Relaxed point defects in Ga3S3As (Cm)

Each is one defect in a periodic cell, named by the atoms that it adds and removes. Nearby atoms may have rearranged, and its site needn't be the most stable one. Unless it was free, the lattice is the bulk crystal's, which may come from another functional.

As in place of one Ga atom (As9Ga23S24, charge +2), relaxed in r2SCAN+rVV10:
56
Lattice="-0.0209 -7.5697 -6.5331 -0.0209 7.5697 -6.5331 12.4446 0 0.0008" pbc="T T T"
As 11.774 -0.021 -12.241
S 5.352 -0.02 -11.974
Ga 9.391 -0.024 -11.834
S 2.349 1.865 -10.956
S 8.551 -1.96 -10.883
Ga -0.024 -1.877 -10.873
S 2.32 -1.869 -10.859
Ga 6.225 -1.926 -10.906
Ga 6.233 1.848 -10.92
S 8.542 1.943 -10.927
Ga 12.36 1.854 -10.895
Ga 9.273 -2.024 -8.695
S 5.439 -1.874 -8.706
S 11.628 -1.89 -8.688
Ga 3.142 -1.693 -8.723
Ga 3.137 1.807 -8.699
S 5.449 1.932 -8.747
S 11.637 1.888 -8.708
Ga 9.288 2.034 -8.729
S 2.285 0.046 -7.679
As 2.319 -3.785 -7.637
S 8.54 -3.787 -7.557
Ga 12.296 -3.783 -7.604
Ga 6.172 0.031 -7.635
As 8.565 0.015 -7.594
As 2.313 3.785 -7.595
S 8.557 3.782 -7.602
Ga 12.344 3.786 -7.621
As 5.567 -3.782 -5.749
As 11.795 0.019 -5.704
As 5.566 3.789 -5.718
S 11.607 -3.784 -5.404
S 5.373 0.03 -5.442
S 11.616 3.787 -5.409
As 3.155 -3.785 -5.343
Ga 9.41 0.021 -5.3
Ga 3.208 3.787 -5.299
S 2.372 -1.869 -4.42
S 8.559 -1.949 -4.395
Ga 12.382 -1.856 -4.359
Ga 6.251 -1.84 -4.387
Ga 6.244 1.935 -4.372
Ga -0.002 1.881 -4.34
S 2.341 1.867 -4.33
S 8.571 1.954 -4.348
Ga 9.303 -2.037 -2.197
S 5.47 -1.929 -2.212
S 11.653 -1.889 -2.176
Ga 3.158 -1.803 -2.161
Ga 3.161 1.697 -2.195
S 5.457 1.877 -2.173
S 11.653 1.89 -2.155
Ga 9.297 2.019 -2.16
S 2.309 -0.041 -1.143
Ga 6.193 -0.026 -1.101
As 8.585 -0.023 -1.062

Ga in place of one S atom (As8Ga25S23, charge +1), loosely relaxed in r2SCAN+rVV10:
56
Lattice="-0.0209 -7.5697 -6.5331 -0.0209 7.5697 -6.5331 12.4446 0 0.0008" pbc="T T T"
As 11.753 -0.002 -12.212
S 5.344 0.01 -11.949
Ga 9.374 -0.005 -11.834
Ga -0.001 -1.858 -10.881
S 8.499 -1.942 -10.913
Ga 0 1.858 -10.883
S 8.509 1.935 -10.911
Ga 6.14 -1.889 -10.823
Ga 6.148 1.908 -10.827
S 2.304 -1.826 -10.705
S 2.303 1.809 -10.714
Ga 9.297 -2.061 -8.763
Ga 9.305 2.051 -8.761
S 11.655 -1.953 -8.684
S 11.66 1.945 -8.685
S 5.282 -1.86 -8.636
S 5.279 1.87 -8.643
Ga 2.87 -1.898 -8.436
Ga 2.867 1.881 -8.44
S 8.578 -3.825 -7.651
As 8.55 -0.005 -7.703
S 8.576 3.814 -7.654
Ga 12.381 -3.887 -7.618
Ga 6.126 0.009 -7.633
Ga 12.381 3.879 -7.619
As 2.329 -4.041 -7.535
As 2.327 4.025 -7.539
Ga 1.671 -0.011 -7.309
As 5.586 -3.824 -5.7
As 11.974 -0.003 -5.694
As 5.584 3.838 -5.694
Ga 9.445 -0.002 -5.482
S 11.607 -3.809 -5.415
S 5.424 0.009 -5.427
S 11.606 3.81 -5.416
Ga 3.229 -3.93 -5.256
Ga 3.225 3.918 -5.263
S 2.404 -1.892 -4.472
S 8.65 -1.92 -4.451
S 2.398 1.883 -4.471
Ga 0.087 -1.952 -4.377
Ga 6.289 -1.922 -4.413
Ga 6.289 1.938 -4.41
S 8.653 1.916 -4.448
Ga 0.084 1.951 -4.38
Ga 3.19 -1.713 -2.284
Ga 3.194 1.702 -2.289
Ga 9.333 -1.995 -2.244
S 5.503 -1.89 -2.224
S 11.677 -1.836 -2.238
S 11.681 1.826 -2.241
S 5.502 1.895 -2.221
Ga 9.339 1.987 -2.242
S 2.371 -0.004 -1.185
Ga 6.184 0.002 -1.085
As 8.586 -0.004 -1.081

Ga in place of one S atom (As8Ga25S23, charge +3), loosely relaxed in r2SCAN+rVV10:
56
Lattice="-0.0209 -7.5697 -6.5331 -0.0209 7.5697 -6.5331 12.4446 0 0.0008" pbc="T T T"
As 11.76 -0.055 -12.277
S 5.379 0.083 -11.95
Ga 9.389 -0.038 -11.814
Ga -0.009 -1.929 -10.999
S 8.457 -1.935 -10.851
S 2.289 -1.831 -10.887
Ga 0.08 1.771 -10.95
S 2.433 1.775 -10.898
Ga 6.305 1.971 -10.95
S 8.644 1.955 -10.913
Ga 6.093 -1.814 -10.811
Ga 3.339 2.326 -8.926
Ga 9.18 -2.092 -8.698
S 11.619 -2.009 -8.74
S 5.099 -1.643 -8.652
S 11.784 1.725 -8.691
Ga 9.285 1.943 -8.725
S 5.56 2.047 -8.7
Ga 2.718 -1.6 -8.631
Ga 0.589 -0.266 -7.7
Ga 12.385 -3.941 -7.578
As 2.325 -3.782 -7.597
As 8.528 -0.051 -7.602
Ga 6.11 0.082 -7.56
S 8.712 3.713 -7.56
Ga 12.388 3.726 -7.606
S 8.659 -3.882 -7.545
As 2.338 3.902 -7.5
As 5.653 -3.73 -5.752
As 5.624 3.864 -5.65
As 11.825 -0.078 -5.538
S 11.63 -3.88 -5.38
Ga 3.291 -3.794 -5.369
S 5.407 0.087 -5.373
S 11.607 3.699 -5.426
Ga 9.365 -0.027 -5.345
Ga 3.286 3.806 -5.211
S 8.602 -1.963 -4.378
S 2.399 -1.883 -4.39
Ga 6.25 -1.871 -4.367
S 2.428 1.818 -4.414
S 8.652 1.931 -4.379
Ga 0.109 -2.038 -4.332
Ga 0.138 1.901 -4.346
Ga 6.304 1.985 -4.325
Ga 9.331 -2.066 -2.195
S 11.699 -1.989 -2.2
S 5.459 -1.866 -2.179
Ga 3.149 -1.661 -2.197
Ga 3.203 1.796 -2.221
S 11.717 1.787 -2.214
Ga 9.36 1.936 -2.191
S 5.515 1.955 -2.145
Ga 6.198 0.023 -1.083
S 2.362 0.08 -1.104
As 8.599 -0.063 -1.048

Ga in place of one S atom (As8Ga25S23, charge -1), loosely relaxed in r2SCAN+rVV10:
56
Lattice="-0.0209 -7.5697 -6.5331 -0.0209 7.5697 -6.5331 12.4446 0 0.0008" pbc="T T T"
As 11.779 -0.009 -12.219
Ga 9.402 -0.026 -11.872
S 5.451 0.136 -11.91
Ga 6.19 -1.861 -11.016
S 8.721 1.977 -10.988
S 8.533 -1.968 -10.946
Ga 0.01 -1.872 -10.895
S 2.339 -1.86 -10.909
Ga 0.008 1.881 -10.894
S 2.307 1.888 -10.879
Ga 6.375 2.165 -10.761
Ga 9.309 -2.082 -8.76
S 5.43 -1.807 -8.817
Ga 9.321 1.915 -8.774
S 11.643 -1.913 -8.724
Ga 3.111 -1.691 -8.73
Ga 3.089 1.889 -8.654
S 11.654 1.9 -8.699
Ga 5.466 2.126 -8.498
S 8.559 -3.846 -7.656
S 2.225 0.032 -7.684
S 8.523 3.696 -7.678
Ga 12.41 -3.786 -7.635
As 2.367 -3.735 -7.6
As 8.597 -0.102 -7.609
Ga 12.255 3.821 -7.589
As 2.174 3.855 -7.564
Ga 6.178 0.086 -7.521
As 5.603 -3.718 -5.784
As 5.515 3.691 -5.781
As 11.806 -0.006 -5.687
S 11.64 -3.772 -5.437
Ga 3.131 3.772 -5.352
S 11.566 3.782 -5.369
Ga 3.24 -3.795 -5.297
S 5.398 -0.066 -5.292
Ga 9.434 -0.043 -5.333
S 8.562 -1.98 -4.387
Ga 0.035 -1.875 -4.361
S 2.346 1.837 -4.363
Ga 0.015 1.861 -4.352
Ga 6.232 1.866 -4.371
S 8.573 1.901 -4.392
Ga 6.22 -1.952 -4.311
S 2.361 -1.847 -4.346
Ga 9.283 -2.072 -2.222
S 11.602 -1.877 -2.191
Ga 3.12 1.815 -2.189
S 5.461 1.927 -2.186
S 11.686 1.872 -2.166
Ga 9.342 1.961 -2.213
S 5.406 -1.903 -2.102
Ga 3.059 -1.748 -2.146
As 8.562 -0.051 -1.091
Ga 6.148 0.042 -1.059
S 2.378 0.061 -1.064

Ga in place of one S atom (As8Ga25S23, charge -3), loosely relaxed in r2SCAN+rVV10:
56
Lattice="-0.0209 -7.5697 -6.5331 -0.0209 7.5697 -6.5331 12.4446 0 0.0008" pbc="T T T"
As 11.746 -0.016 -12.217
S 5.357 -0.03 -11.984
Ga 9.379 0.015 -11.822
S 2.329 -1.904 -10.95
S 2.284 1.861 -10.956
S 8.598 1.951 -10.956
Ga 0.012 -1.874 -10.906
Ga 6.159 -1.866 -10.852
S 8.512 -1.939 -10.908
Ga 0.022 1.875 -10.92
Ga 6.056 1.855 -10.451
Ga 3.586 1.614 -8.838
Ga 9.306 1.931 -8.789
Ga 9.282 -1.995 -8.721
S 11.639 -1.928 -8.736
Ga 3.108 -1.762 -8.744
S 5.416 -1.835 -8.683
S 11.639 1.923 -8.744
Ga 5.732 2.903 -8.184
Ga 5.912 0.438 -7.89
S 2.2 0.016 -7.844
S 8.569 -3.815 -7.655
As 2.317 3.635 -7.697
As 2.36 -3.793 -7.629
Ga 12.408 -3.796 -7.642
As 8.446 -0.028 -7.629
S 8.635 3.754 -7.628
Ga 12.381 3.814 -7.626
As 11.782 -0.005 -5.724
As 5.596 -3.911 -5.633
As 5.549 3.761 -5.587
S 11.609 -3.777 -5.458
Ga 9.387 -0.034 -5.393
Ga 3.144 3.752 -5.423
S 11.604 3.775 -5.405
Ga 3.23 -3.829 -5.321
S 5.418 -0.083 -5.337
Ga 6.189 -1.982 -4.376
S 8.561 -1.969 -4.391
Ga 0.033 -1.873 -4.403
S 2.356 -1.866 -4.381
Ga 0.018 1.848 -4.379
S 2.345 1.818 -4.388
Ga 6.194 1.796 -4.359
S 8.553 1.892 -4.374
Ga 9.311 -2.023 -2.233
Ga 3.073 -1.851 -2.16
S 11.642 -1.88 -2.227
Ga 3.13 1.754 -2.207
S 5.462 1.933 -2.151
S 11.677 1.874 -2.188
Ga 9.328 1.977 -2.206
S 5.438 -1.896 -2.133
S 2.349 -0.02 -1.128
Ga 6.146 0.007 -1.056
As 8.565 -0.029 -1.066

Ga in place of one S atom (As8Ga25S23, charge +2, atomic moments summing to 0.6 μB), loosely relaxed in r2SCAN+rVV10:
56
Lattice="-0.0209 -7.5697 -6.5331 -0.0209 7.5697 -6.5331 12.4446 0 0.0008" pbc="T T T"
As 11.738 -0.038 -12.284
S 5.384 0.081 -11.945
Ga 9.379 -0.029 -11.813
Ga 0.019 -1.902 -11.019
Ga 0.096 1.795 -10.992
S 2.397 1.841 -10.961
S 8.472 -1.938 -10.86
S 2.304 -1.791 -10.914
S 8.619 1.948 -10.899
Ga 6.267 1.974 -10.896
Ga 6.113 -1.82 -10.818
S 11.588 -2.017 -8.781
Ga 3.183 1.633 -8.767
Ga 9.182 -2.093 -8.705
S 5.197 -1.705 -8.651
Ga 2.818 -1.3 -8.672
S 11.763 1.762 -8.722
Ga 9.305 1.948 -8.726
S 5.497 1.997 -8.687
Ga 0.462 -0.248 -7.699
Ga 0.003 -3.889 -7.59
S 8.627 -3.875 -7.555
As 2.377 -3.616 -7.632
As 8.567 -0.049 -7.592
Ga 6.161 0.082 -7.596
Ga 0.032 3.731 -7.6
As 2.415 3.722 -7.594
S 8.684 3.711 -7.567
As 5.632 -3.739 -5.726
As 5.615 3.868 -5.657
As 11.802 -0.057 -5.487
S 11.635 -3.844 -5.405
S 5.433 0.075 -5.395
S 11.626 3.72 -5.44
Ga 3.261 -3.761 -5.343
Ga 9.355 -0.027 -5.317
Ga 3.254 3.823 -5.276
S 8.602 -1.965 -4.358
Ga 6.242 -1.878 -4.357
S 2.403 -1.831 -4.38
S 2.425 1.847 -4.39
S 8.632 1.933 -4.372
Ga 0.125 -2.03 -4.318
Ga 0.144 1.934 -4.333
Ga 6.273 1.987 -4.33
Ga 9.349 -2.069 -2.175
S 11.717 -1.995 -2.186
S 5.472 -1.871 -2.168
Ga 3.144 -1.737 -2.173
Ga 3.173 1.845 -2.18
S 11.728 1.827 -2.198
Ga 9.362 1.948 -2.186
S 5.503 1.957 -2.145
As 8.592 -0.055 -1.051
Ga 6.181 0.029 -1.085
S 2.382 0.059 -1.105

Ga in place of one S atom (As8Ga25S23, charge -2, atomic moments summing to 0.6 μB), loosely relaxed in r2SCAN+rVV10:
56
Lattice="-0.0209 -7.5697 -6.5331 -0.0209 7.5697 -6.5331 12.4446 0 0.0008" pbc="T T T"
As 11.777 -0.032 -12.215
S 5.361 -0.025 -12.03
Ga 9.402 0.01 -11.838
S 8.661 1.992 -10.988
Ga 0.007 -1.892 -10.89
S 2.327 -1.901 -10.885
Ga 6.162 -1.873 -10.92
S 8.513 -1.93 -10.925
Ga 0.065 1.838 -10.895
S 2.339 1.809 -10.816
Ga 6.247 1.806 -10.533
Ga 9.342 1.912 -8.797
Ga 9.253 -1.947 -8.717
S 11.619 -1.94 -8.728
Ga 3.104 -1.797 -8.679
S 5.415 -1.838 -8.74
S 11.662 1.888 -8.717
Ga 3.472 1.571 -8.591
Ga 5.858 0.541 -8.389
Ga 5.946 3.144 -8.122
S 8.549 -3.776 -7.657
S 2.139 -0.078 -7.713
S 8.629 3.764 -7.671
As 2.362 -3.833 -7.572
Ga 12.401 -3.805 -7.635
As 8.349 0.025 -7.644
As 2.336 3.655 -7.644
Ga 12.391 3.775 -7.627
As 11.75 -0.024 -5.718
As 5.576 -3.949 -5.558
As 5.506 3.717 -5.567
S 11.641 -3.816 -5.435
S 5.392 -0.053 -5.406
Ga 9.347 0 -5.411
Ga 3.105 3.758 -5.361
S 11.618 3.756 -5.418
Ga 3.203 -3.887 -5.254
Ga 0.023 -1.891 -4.401
S 2.352 -1.887 -4.372
Ga 6.175 -1.919 -4.449
S 8.542 -1.947 -4.412
Ga 6.195 1.746 -4.358
Ga 0.008 1.827 -4.378
S 2.34 1.797 -4.374
S 8.538 1.926 -4.384
Ga 9.31 -1.985 -2.257
S 5.434 -1.87 -2.186
S 11.648 -1.92 -2.214
Ga 3.063 -1.85 -2.172
Ga 3.119 1.737 -2.193
S 5.451 1.948 -2.158
S 11.653 1.879 -2.191
Ga 9.31 2.024 -2.216
S 2.357 -0.04 -1.11
Ga 6.165 0.025 -1.088
As 8.575 0.001 -1.072

Ga in place of one As atom (As7Ga25S24, charge -2), relaxed in r2SCAN+rVV10:
56
Lattice="-0.0209 -7.5697 -6.5331 -0.0209 7.5697 -6.5331 12.4446 0 0.0008" pbc="T T T"
As 11.769 -0.022 -12.236
S 5.405 -0.01 -11.965
Ga 9.406 -0.019 -11.858
S 8.546 1.933 -10.956
Ga 0.015 -1.891 -10.9
Ga 6.218 -1.937 -10.892
S 8.562 -1.942 -10.893
S 2.309 1.788 -10.943
Ga -0.005 1.856 -10.902
Ga 6.213 1.911 -10.905
S 2.334 -1.852 -10.843
S 5.443 1.84 -8.752
S 11.581 1.893 -8.755
Ga 9.29 2.016 -8.775
Ga 9.335 -2.018 -8.722
S 5.435 -1.914 -8.709
S 11.661 -1.888 -8.701
Ga 3.076 -1.776 -8.69
Ga 3.018 1.815 -8.676
Ga 6.156 -0.01 -7.651
S 8.515 3.783 -7.685
As 2.352 -3.787 -7.565
S 8.566 -3.787 -7.629
Ga 12.4 -3.783 -7.623
S 2.383 -0.032 -7.579
As 8.559 -0.001 -7.615
Ga 0.02 3.788 -7.636
Ga 2.361 3.778 -7.602
As 5.51 -3.782 -5.671
As 11.792 0.027 -5.702
As 5.552 3.788 -5.679
S 11.631 -3.78 -5.431
S 5.423 0.021 -5.435
Ga 3.13 3.782 -5.395
S 11.568 3.789 -5.372
Ga 9.427 0.017 -5.326
Ga 3.131 -3.786 -5.242
Ga 6.234 -1.9 -4.378
S 8.566 -1.937 -4.426
Ga 0.018 -1.847 -4.367
S 2.334 -1.794 -4.403
Ga 0.033 1.899 -4.367
Ga 6.237 1.945 -4.359
S 8.582 1.936 -4.358
S 2.35 1.844 -4.31
Ga 9.308 -2.018 -2.245
S 11.599 -1.891 -2.223
S 5.476 -1.841 -2.221
Ga 3.09 1.772 -2.159
S 5.449 1.914 -2.176
S 11.686 1.887 -2.167
Ga 9.357 2.013 -2.186
Ga 3.053 -1.826 -2.139
Ga 6.176 0.014 -1.116
As 8.58 -0.005 -1.082
S 2.415 0.022 -1.046

S in place of one As atom (As15Ga48S49, charge +1), relaxed in r2SCAN+rVV10:
112
Lattice="12.4446 7.5697 0.0008 -12.4446 7.5697 -0.0008 0.0418 7.5697 13.0661" pbc="T T T"
As -0.651 7.579 0.82
As 5.569 11.353 0.819
As -0.651 15.126 0.82
S -0.771 3.784 1.105
S 5.403 7.538 1.092
S -7.041 7.6 1.091
S -0.809 11.354 1.099
Ga 3.113 3.786 1.23
Ga -3.028 7.58 1.216
Ga 9.417 7.559 1.216
S -6.98 11.354 1.192
Ga 3.195 11.354 1.232
S -3.889 9.555 2.134
S -3.889 13.152 2.133
Ga 0.029 1.853 2.154
S -3.868 5.644 2.159
Ga -6.199 5.65 2.165
Ga 0.026 5.715 2.157
S 2.39 5.742 2.164
Ga 6.272 5.733 2.217
S -10.051 9.397 2.161
Ga -6.173 9.406 2.218
Ga 0.029 9.443 2.156
S 2.362 9.408 2.165
Ga 6.243 9.488 2.17
S 8.574 9.493 2.161
Ga 0.027 13.264 2.158
S 2.36 13.299 2.166
Ga -3.099 5.558 4.336
S -0.757 5.682 4.34
Ga 3.112 9.343 4.343
S -0.783 9.467 4.332
S 5.453 9.456 4.348
Ga -3.116 9.597 4.337
Ga 9.347 9.586 4.336
Ga -3.117 13.117 4.336
S -0.783 13.246 4.336
S 5.452 13.258 4.343
Ga 3.112 13.372 4.344
S -0.756 17.032 4.336
Ga 3.113 5.802 4.362
Ga -9.331 9.344 4.36
S -6.983 9.488 4.359
S -6.984 13.227 4.356
Ga -0.039 3.786 5.433
Ga -6.249 7.567 5.444
Ga 6.196 7.575 5.445
S -3.861 11.357 5.443
Ga -0.042 11.356 5.427
S 8.61 11.357 5.436
As -3.847 7.575 5.467
S 2.381 7.573 5.453
As -10.076 11.357 5.484
As 2.365 11.356 5.477
As -3.846 15.138 5.467
S 2.381 15.143 5.452
As -0.626 7.568 7.355
As -6.853 11.353 7.367
As 5.599 11.353 7.353
As -0.625 15.137 7.354
S -0.772 11.354 7.642
S -6.999 15.138 7.648
S 5.445 15.139 7.649
S -0.784 18.924 7.64
Ga -2.994 7.575 7.767
Ga -9.221 11.354 7.782
Ga 3.231 11.354 7.768
Ga -2.993 15.134 7.767
Ga 0.048 5.704 8.693
Ga 0.059 9.431 8.689
S 2.396 9.407 8.697
Ga -6.164 9.491 8.7
S -3.831 9.519 8.699
Ga 6.283 9.496 8.694
Ga -6.161 13.216 8.697
S -3.828 13.187 8.698
Ga 6.285 13.212 8.693
S 8.616 13.193 8.691
S -10.062 13.302 8.699
Ga 0.058 13.277 8.692
S 2.394 13.299 8.698
Ga 0.05 17.003 8.689
S 2.386 16.974 8.698
S -3.831 17.083 8.691
Ga 3.16 9.316 10.866
S -0.724 9.466 10.878
Ga -3.066 9.598 10.874
Ga -3.066 13.116 10.875
Ga 9.359 13.115 10.873
S -0.724 13.248 10.882
S 5.49 13.227 10.887
S -6.965 13.253 10.878
Ga -9.307 13.371 10.875
Ga 3.159 13.397 10.866
Ga 3.137 16.912 10.875
S -0.75 17.035 10.871
S 5.479 17.03 10.884
S -6.954 17.055 10.889
Ga -3.085 17.168 10.872
S -0.75 20.818 10.876
Ga -6.223 15.149 11.936
Ga 6.222 15.131 11.938
S -3.801 11.357 11.994
Ga 0.013 11.356 11.962
As 2.439 11.356 11.987
S -10.031 15.141 11.991
As -3.823 15.14 11.993
S 2.413 15.143 11.992
As 8.621 15.142 11.993
S -3.848 18.926 11.981
Ga -0.015 18.925 11.954
As 2.39 18.926 12.007
